Relaxed structures from a DFT study of CH2F2 adsorbed on fluorinated α-Al2O3(0001), with 15.3 bridging F per nm²

They can include metastable forms and reference structures, such as a clean host or a free molecule. Learned potentials proposed many of the starting structures, and made any amorphous part.

A slab (Al42CF44H2O42), relaxed in r2SCAN+rVV10 with the first 28 atoms held:
131
Lattice="12.5758 0 0 -6.2879 10.891 0 0 0 23" pbc="T T F"
F 10.91 0.639 5
F 1.387 1.123 5.001
F 3.873 1.349 5.001
F 6.419 2.195 5.001
F 9.472 2.679 5
F -0.618 2.905 5
F 1.928 3.751 5
F 4.981 4.235 5
F 7.466 4.461 5
F -2.563 5.307 5
F 0.489 5.791 5
F 2.975 6.017 5
F 5.521 6.863 5
F -4.002 7.347 5
F -1.516 7.573 5
F 1.03 8.419 5.001
F 4.082 8.903 5
F 6.568 9.129 5
F -3.462 9.975 5
F -0.409 10.459 5
F 2.077 10.684 5
Al 5.391 1.038 5.824
Al 0.899 2.593 5.824
Al 8.984 4.149 5.824
Al 4.492 5.705 5.824
Al 0.001 7.261 5.824
Al -4.49 8.817 5.824
Al 3.594 10.373 5.824
Al 2.696 0.518 6.153
Al 10.78 2.074 6.152
Al 6.289 3.631 6.152
Al 1.797 5.186 6.152
Al -2.694 6.742 6.152
Al 5.391 8.299 6.152
Al 0.899 9.854 6.153
O 4.28 0.076 7.066
O 6.778 0.556 7.066
O 9.605 0.924 7.065
O -0.211 1.632 7.066
O 2.287 2.112 7.065
O 5.114 2.48 7.066
O 7.873 3.188 7.065
O 10.371 3.668 7.065
O 0.622 4.036 7.065
O 3.381 4.744 7.065
O 5.88 5.224 7.066
O 8.706 5.592 7.065
O -1.109 6.3 7.066
O 1.389 6.779 7.066
O 4.215 7.147 7.066
O 6.975 7.856 7.066
O -3.103 8.335 7.065
O -0.276 8.703 7.066
O 2.483 9.411 7.066
O 4.982 9.891 7.066
O -4.768 10.259 7.066
Al 0 0 7.884
Al 8.086 1.556 7.881
Al 3.594 3.112 7.878
Al -0.898 4.667 7.881
Al 7.187 6.224 7.881
Al 2.696 7.78 7.881
Al -1.796 9.335 7.88
Al 5.392 1.037 8.425
Al 0.898 2.593 8.425
Al 8.983 4.15 8.425
Al 4.493 5.706 8.425
Al 0.001 7.26 8.426
Al -4.491 8.817 8.425
Al 3.595 10.372 8.426
O 8.362 0.112 9.242
O 11.189 0.482 9.241
O 1.114 0.961 9.24
O 3.87 1.669 9.242
O 6.697 2.038 9.242
O 9.196 2.517 9.239
O -0.621 3.227 9.238
O 2.206 3.594 9.242
O 4.706 4.073 9.242
O 7.463 4.781 9.241
O -2.286 5.152 9.24
O 0.215 5.628 9.244
O 2.972 6.334 9.243
O 5.799 6.706 9.242
O 8.299 7.185 9.241
O -1.519 7.892 9.242
O 1.308 8.261 9.242
O 3.807 8.739 9.242
O 6.566 9.448 9.243
O -3.183 9.817 9.24
O -0.683 10.296 9.242
Al 2.696 0.516 10.157
Al 10.778 2.076 10.16
Al 6.291 3.63 10.163
Al 1.797 5.186 10.161
Al -2.694 6.743 10.163
Al 5.391 8.299 10.165
Al 0.9 9.854 10.163
Al 0.001 0 10.483
Al 8.088 1.555 10.478
Al 3.597 3.112 10.47
Al -0.901 4.667 10.477
Al 7.187 6.224 10.476
Al 2.696 7.779 10.477
Al -1.795 9.335 10.476
F 7.057 0.401 11.311
F 9.604 1.241 11.307
F -0.476 1.483 11.293
F 2.566 1.959 11.314
F 5.108 2.799 11.311
F 7.6 3.024 11.31
F -1.935 3.515 11.302
F 0.615 4.349 11.313
F 3.104 4.574 11.315
F 6.158 5.068 11.31
F 8.702 5.91 11.31
F -1.383 6.137 11.31
F 1.668 6.621 11.312
F 4.21 7.464 11.311
F 6.701 7.692 11.311
F -2.825 8.181 11.31
F -0.281 9.022 11.311
F 2.209 9.246 11.311
F 5.258 9.736 11.311
F -4.767 10.579 11.307
F -2.281 10.806 11.308
H 1.065 2.381 13.264
F 0.25 0.654 13.862
F -0.797 2.594 13.958
C 0.42 1.994 14.054
H 0.81 2.152 15.061

A slab (Al42CF44H2O42), relaxed in r2SCAN+rVV10 with the first 28 atoms held:
131
Lattice="12.5758 0 0 -6.2879 10.891 0 0 0 23" pbc="T T F"
F 10.91 0.639 5
F 1.387 1.123 5.001
F 3.873 1.349 5.001
F 6.419 2.195 5.001
F 9.472 2.679 5
F -0.618 2.905 5
F 1.928 3.751 5
F 4.981 4.235 5
F 7.466 4.461 5
F -2.563 5.307 5
F 0.489 5.791 5
F 2.975 6.017 5
F 5.521 6.863 5
F -4.002 7.347 5
F -1.516 7.573 5
F 1.03 8.419 5.001
F 4.082 8.903 5
F 6.568 9.129 5
F -3.462 9.975 5
F -0.409 10.459 5
F 2.077 10.684 5
Al 5.391 1.038 5.824
Al 0.899 2.593 5.824
Al 8.984 4.149 5.824
Al 4.492 5.705 5.824
Al 0.001 7.261 5.824
Al -4.49 8.817 5.824
Al 3.594 10.373 5.824
Al 2.696 0.519 6.153
Al 10.78 2.074 6.153
Al 6.289 3.631 6.153
Al 1.797 5.186 6.152
Al -2.694 6.742 6.152
Al 5.391 8.298 6.152
Al 0.899 9.854 6.152
O 4.28 0.076 7.066
O 6.778 0.556 7.066
O 9.604 0.924 7.066
O -0.211 1.632 7.066
O 2.287 2.112 7.066
O 5.113 2.48 7.066
O 7.873 3.188 7.066
O 10.372 3.668 7.066
O 0.622 4.036 7.066
O 3.381 4.744 7.066
O 5.88 5.224 7.066
O 8.707 5.592 7.065
O -1.11 6.3 7.066
O 1.389 6.779 7.066
O 4.215 7.148 7.066
O 6.975 7.856 7.066
O -3.103 8.336 7.066
O -0.276 8.703 7.066
O 2.483 9.412 7.066
O 4.982 9.891 7.066
O -4.767 10.259 7.066
Al 0.001 0 7.881
Al 8.085 1.556 7.885
Al 3.594 3.112 7.879
Al -0.898 4.667 7.881
Al 7.187 6.224 7.882
Al 2.696 7.78 7.881
Al -1.795 9.335 7.879
Al 5.391 1.038 8.425
Al 0.899 2.594 8.425
Al 8.984 4.149 8.426
Al 4.492 5.706 8.426
Al 0 7.26 8.425
Al -4.491 8.816 8.426
Al 3.594 10.373 8.426
O 8.362 0.113 9.243
O 11.19 0.482 9.241
O 1.114 0.962 9.242
O 3.87 1.668 9.241
O 6.697 2.038 9.241
O 9.198 2.517 9.242
O -0.621 3.225 9.242
O 2.206 3.594 9.242
O 4.705 4.072 9.241
O 7.463 4.782 9.239
O -2.285 5.15 9.242
O 0.214 5.629 9.242
O 2.972 6.336 9.242
O 5.798 6.707 9.241
O 8.299 7.185 9.242
O -1.52 7.891 9.242
O 1.307 8.261 9.241
O 3.807 8.741 9.242
O 6.566 9.448 9.242
O -3.184 9.818 9.243
O -0.685 10.295 9.24
Al 2.696 0.519 10.161
Al 10.781 2.074 10.164
Al 6.29 3.632 10.16
Al 1.797 5.187 10.163
Al -2.695 6.741 10.163
Al 5.391 8.298 10.163
Al 0.899 9.853 10.158
Al 0.002 0 10.476
Al 8.089 1.557 10.485
Al 3.593 3.114 10.473
Al -0.898 4.667 10.477
Al 7.186 6.223 10.478
Al 2.696 7.781 10.476
Al -1.796 9.333 10.473
F 7.044 0.401 11.303
F 9.605 1.238 11.307
F -0.481 1.469 11.31
F 2.57 1.956 11.313
F 5.108 2.792 11.309
F 7.599 3.032 11.3
F -1.926 3.512 11.31
F 0.617 4.355 11.311
F 3.108 4.58 11.311
F 6.152 5.069 11.306
F 8.701 5.91 11.31
F -1.383 6.137 11.31
F 1.667 6.625 11.311
F 4.21 7.468 11.312
F 6.701 7.692 11.311
F -2.824 8.181 11.311
F -0.283 9.023 11.311
F 2.206 9.249 11.31
F 5.261 9.737 11.311
F -4.77 10.579 11.311
F -2.278 10.804 11.313
H 5.89 1.411 13.389
F 7.845 1.617 13.761
F 6.379 3.246 14.015
C 6.555 1.901 14.103
H 6.397 1.592 15.138

A slab (Al42CF44H2O42), relaxed in r2SCAN+rVV10 with the first 28 atoms held:
131
Lattice="12.5758 0 0 -6.2879 10.891 0 0 0 23" pbc="T T F"
F 10.91 0.639 5
F 1.387 1.123 5.001
F 3.873 1.349 5.001
F 6.419 2.195 5.001
F 9.472 2.679 5
F -0.618 2.905 5
F 1.928 3.751 5
F 4.981 4.235 5
F 7.466 4.461 5
F -2.563 5.307 5
F 0.489 5.791 5
F 2.975 6.017 5
F 5.521 6.863 5
F -4.002 7.347 5
F -1.516 7.573 5
F 1.03 8.419 5.001
F 4.082 8.903 5
F 6.568 9.129 5
F -3.462 9.975 5
F -0.409 10.459 5
F 2.077 10.684 5
Al 5.391 1.038 5.824
Al 0.899 2.593 5.824
Al 8.984 4.149 5.824
Al 4.492 5.705 5.824
Al 0.001 7.261 5.824
Al -4.49 8.817 5.824
Al 3.594 10.373 5.824
Al 2.696 0.519 6.153
Al 10.78 2.075 6.152
Al 6.288 3.631 6.153
Al 1.798 5.186 6.153
Al -2.694 6.742 6.152
Al 5.39 8.298 6.152
Al 0.899 9.854 6.152
O 4.28 0.076 7.066
O 6.778 0.556 7.066
O 9.605 0.924 7.066
O -0.212 1.632 7.065
O 2.287 2.112 7.066
O 5.113 2.48 7.066
O 7.873 3.188 7.065
O 10.372 3.668 7.066
O 0.622 4.036 7.066
O 3.381 4.744 7.066
O 5.88 5.224 7.066
O 8.707 5.592 7.065
O -1.11 6.3 7.066
O 1.388 6.78 7.066
O 4.215 7.148 7.066
O 6.975 7.856 7.066
O -3.103 8.335 7.066
O -0.276 8.704 7.066
O 2.483 9.412 7.066
O 4.982 9.891 7.066
O -4.767 10.259 7.066
Al 0 0 7.88
Al 8.085 1.556 7.88
Al 3.594 3.112 7.885
Al -0.897 4.668 7.882
Al 7.187 6.223 7.881
Al 2.696 7.779 7.881
Al -1.795 9.335 7.879
Al 5.391 1.038 8.425
Al 0.899 2.595 8.425
Al 8.985 4.149 8.425
Al 4.491 5.705 8.426
Al 0.001 7.261 8.426
Al -4.492 8.815 8.425
Al 3.594 10.372 8.426
O 8.361 0.113 9.243
O 11.188 0.482 9.242
O 1.111 0.96 9.239
O 3.871 1.668 9.242
O 6.699 2.038 9.239
O 9.198 2.517 9.241
O -0.621 3.224 9.241
O 2.206 3.593 9.243
O 4.705 4.073 9.242
O 7.464 4.78 9.24
O -2.285 5.15 9.242
O 0.214 5.629 9.241
O 2.971 6.338 9.24
O 5.799 6.706 9.242
O 8.299 7.184 9.242
O -1.52 7.892 9.242
O 1.306 8.263 9.242
O 3.807 8.741 9.242
O 6.565 9.447 9.242
O -3.184 9.818 9.241
O -0.685 10.297 9.243
Al 2.694 0.519 10.152
Al 10.781 2.075 10.163
Al 6.29 3.63 10.159
Al 1.797 5.188 10.164
Al -2.695 6.741 10.163
Al 5.39 8.297 10.164
Al 0.899 9.854 10.162
Al 0 -0.001 10.475
Al 8.087 1.557 10.474
Al 3.593 3.116 10.486
Al -0.897 4.668 10.477
Al 7.186 6.222 10.477
Al 2.695 7.78 10.477
Al -1.796 9.334 10.473
F 7.054 0.405 11.312
F 9.601 1.242 11.31
F -0.483 1.468 11.31
F 2.561 1.95 11.305
F 5.116 2.785 11.3
F 7.601 3.024 11.309
F -1.926 3.512 11.31
F 0.618 4.354 11.31
F 3.11 4.59 11.305
F 6.157 5.065 11.308
F 8.701 5.91 11.31
F -1.384 6.137 11.31
F 1.663 6.627 11.308
F 4.21 7.467 11.31
F 6.701 7.692 11.311
F -2.825 8.182 11.31
F -0.283 9.026 11.313
F 2.208 9.25 11.31
F 5.261 9.736 11.311
F -4.771 10.578 11.31
F -2.283 10.803 11.314
H 4.833 1.377 13.539
F 3.648 2.979 13.718
H 3.065 1.073 13.887
C 3.941 1.696 14.081
F 4.204 1.686 15.412

A slab (Al42CF44H2O42), relaxed in r2SCAN+rVV10 with the first 28 atoms held:
131
Lattice="12.5758 0 0 -6.2879 10.891 0 0 0 23" pbc="T T F"
F 10.91 0.639 5
F 1.387 1.123 5.001
F 3.873 1.349 5.001
F 6.419 2.195 5.001
F 9.472 2.679 5
F -0.618 2.905 5
F 1.928 3.751 5
F 4.981 4.235 5
F 7.466 4.461 5
F -2.563 5.307 5
F 0.489 5.791 5
F 2.975 6.017 5
F 5.521 6.863 5
F -4.002 7.347 5
F -1.516 7.573 5
F 1.03 8.419 5.001
F 4.082 8.903 5
F 6.568 9.129 5
F -3.462 9.975 5
F -0.409 10.459 5
F 2.077 10.684 5
Al 5.391 1.038 5.824
Al 0.899 2.593 5.824
Al 8.984 4.149 5.824
Al 4.492 5.705 5.824
Al 0.001 7.261 5.824
Al -4.49 8.817 5.824
Al 3.594 10.373 5.824
Al 2.696 0.518 6.153
Al 10.78 2.074 6.152
Al 6.289 3.631 6.152
Al 1.797 5.187 6.152
Al -2.694 6.743 6.152
Al 5.391 8.299 6.152
Al 0.899 9.854 6.153
O 4.28 0.077 7.066
O 6.779 0.556 7.066
O 9.605 0.924 7.066
O -0.211 1.632 7.066
O 2.287 2.112 7.066
O 5.114 2.48 7.066
O 7.873 3.188 7.066
O 10.371 3.668 7.065
O 0.622 4.036 7.065
O 3.381 4.744 7.065
O 5.88 5.224 7.066
O 8.706 5.592 7.066
O -1.11 6.3 7.066
O 1.389 6.779 7.066
O 4.215 7.147 7.066
O 6.975 7.856 7.066
O -3.102 8.335 7.065
O -0.276 8.703 7.066
O 2.483 9.412 7.066
O 4.982 9.892 7.066
O -4.768 10.259 7.066
Al 0.001 0 7.884
Al 8.085 1.556 7.881
Al 3.594 3.112 7.88
Al -0.897 4.668 7.878
Al 7.186 6.224 7.881
Al 2.696 7.78 7.881
Al -1.796 9.335 7.881
Al 5.391 1.037 8.426
Al 0.899 2.593 8.425
Al 8.982 4.151 8.424
Al 4.492 5.706 8.425
Al 0.001 7.261 8.426
Al -4.491 8.817 8.426
Al 3.594 10.371 8.426
O 8.363 0.113 9.243
O 11.189 0.482 9.241
O 1.113 0.962 9.242
O 3.87 1.669 9.242
O 6.698 2.038 9.242
O 9.197 2.518 9.24
O -0.622 3.227 9.238
O 2.205 3.594 9.242
O 4.705 4.073 9.242
O 7.463 4.781 9.242
O -2.286 5.151 9.241
O 0.215 5.628 9.242
O 2.972 6.335 9.242
O 5.799 6.706 9.241
O 8.299 7.185 9.241
O -1.519 7.892 9.242
O 1.308 8.261 9.242
O 3.807 8.739 9.241
O 6.565 9.448 9.242
O -3.182 9.817 9.24
O -0.683 10.296 9.242
Al 2.696 0.517 10.159
Al 10.779 2.076 10.151
Al 6.29 3.631 10.163
Al 1.798 5.186 10.162
Al -2.695 6.744 10.163
Al 5.39 8.298 10.164
Al 0.9 9.854 10.164
Al 8.086 1.556 10.477
Al 3.596 3.112 10.474
Al -0.898 4.67 10.472
Al 7.186 6.225 10.477
Al 2.696 7.779 10.477
Al -1.795 9.336 10.477
Al -6.286 10.888 10.485
F 7.059 0.401 11.312
F 9.604 1.247 11.31
F -0.48 1.483 11.296
F 2.564 1.959 11.313
F 5.109 2.798 11.31
F 7.601 3.025 11.31
F -1.923 3.513 11.311
F 0.614 4.35 11.313
F 3.106 4.577 11.312
F 6.158 5.068 11.31
F 8.702 5.91 11.31
F -1.383 6.136 11.311
F 1.666 6.622 11.31
F 4.21 7.463 11.309
F 6.701 7.693 11.309
F -2.824 8.181 11.31
F -0.28 9.022 11.311
F 2.21 9.247 11.31
F 5.253 9.736 11.307
F -4.765 10.577 11.305
F -2.279 10.807 11.307
H 0.954 2.12 13.495
F 0.093 0.334 13.771
H -0.819 2.106 13.942
C 0.166 1.659 14.094
F 0.495 1.753 15.407
